Relaxed structures: Ag(111) on TaN-ended TaN(11−21) (ε-TaN structure)

The metal film is strained to fit the substrate, and the learned potential PET-MAD placed it. DFT then relaxed the substrate's upper half and the film's two nearest planes, with the rest of the film rigid.

The substrate's slab alone (30 N and 30 Ta atoms), relaxed in r2SCAN+rVV10:
60
Lattice="5.9465 0 0 -1.6911 11.7721 0 0 0 29.6196" pbc="T T F"
N 4.218 2.735 5.5
N 3.372 8.621 5.5
N 1.261 1.68 6.33
Ta 4.178 4.463 6.257
N 0.416 7.566 6.33
Ta 3.333 10.348 6.257
N 3.668 0.062 6.574
N 2.823 5.948 6.574
Ta 5.208 1.657 6.729
Ta 4.363 7.543 6.729
Ta 0.792 5.702 6.825
Ta -0.053 11.588 6.825
Ta 2.24 2.652 7.735
Ta 1.394 8.538 7.735
N 5.058 5.81 8.11
N 4.213 11.696 8.11
N 4.017 1.968 8.535
N 1.384 4.321 8.486
N 3.172 7.854 8.535
N 0.539 10.207 8.486
Ta 5.268 3.783 8.735
Ta 3.004 5.747 8.731
Ta 4.422 9.669 8.735
Ta 2.158 11.633 8.731
Ta 0.846 0.976 9.685
Ta 0 6.862 9.685
N 3.636 4.202 10.105
N 2.791 10.088 10.105
N 2.614 0.349 10.457
N -0.016 2.622 10.471
N 1.768 6.235 10.457
N -0.862 8.508 10.471
Ta 3.816 2.13 10.663
Ta 1.577 4.08 10.658
Ta 2.971 8.016 10.663
Ta 0.731 9.966 10.658
Ta 4.526 5.214 11.635
Ta 3.681 11.1 11.635
N 2.259 2.595 12.105
N 1.414 8.482 12.105
N 4.49 1.013 12.363
N 0.373 4.581 12.362
N 3.645 6.899 12.363
N -0.472 10.467 12.362
Ta 2.395 0.5 12.614
Ta 0.161 2.434 12.616
Ta 1.549 6.386 12.614
Ta -0.684 8.32 12.616
Ta 3.181 3.662 13.612
Ta 2.336 9.548 13.612
N 0.767 0.878 13.938
N -0.078 6.764 13.938
Ta 4.693 0.767 14.376
N 4.934 2.94 14.389
Ta 0.1 4.75 14.375
N 2.214 5.297 14.387
Ta 3.847 6.654 14.376
N 4.089 8.826 14.389
Ta -0.746 10.636 14.375
N 1.369 11.183 14.387

The strained film alone (40 Ag atoms), relaxed in r2SCAN+rVV10:
40
Lattice="5.9465 0 0 -1.6911 11.7721 0 0 0 29.6196" pbc="T T F"
Ag 0.227 1.508 16.575
Ag 3.2 1.508 16.575
Ag 1.672 3.862 16.575
Ag 4.646 3.862 16.575
Ag 0.145 6.217 16.575
Ag 3.118 6.217 16.575
Ag 1.59 8.571 16.575
Ag 4.564 8.571 16.575
Ag 0.063 10.926 16.575
Ag 3.036 10.926 16.575
Ag 1.706 0.846 18.951
Ag 4.679 0.846 18.951
Ag 0.178 3.2 18.951
Ag 3.152 3.2 18.951
Ag 1.624 5.554 18.951
Ag 4.597 5.554 18.951
Ag 0.097 7.909 18.951
Ag 3.07 7.909 18.951
Ag -1.431 10.263 18.951
Ag 1.542 10.263 18.951
Ag 0.216 0.195 21.332
Ag 3.189 0.195 21.332
Ag 1.661 2.549 21.332
Ag 4.635 2.549 21.332
Ag 0.134 4.903 21.332
Ag 3.107 4.903 21.332
Ag 1.58 7.258 21.332
Ag 4.553 7.258 21.332
Ag 0.052 9.612 21.332
Ag 3.025 9.612 21.332
Ag 0.188 1.764 23.685
Ag 3.162 1.764 23.685
Ag 1.634 4.119 23.685
Ag 4.607 4.119 23.685
Ag 0.107 6.473 23.685
Ag 3.08 6.473 23.685
Ag 1.552 8.827 23.685
Ag 4.525 8.827 23.685
Ag 0.025 11.182 23.685
Ag 2.998 11.182 23.685
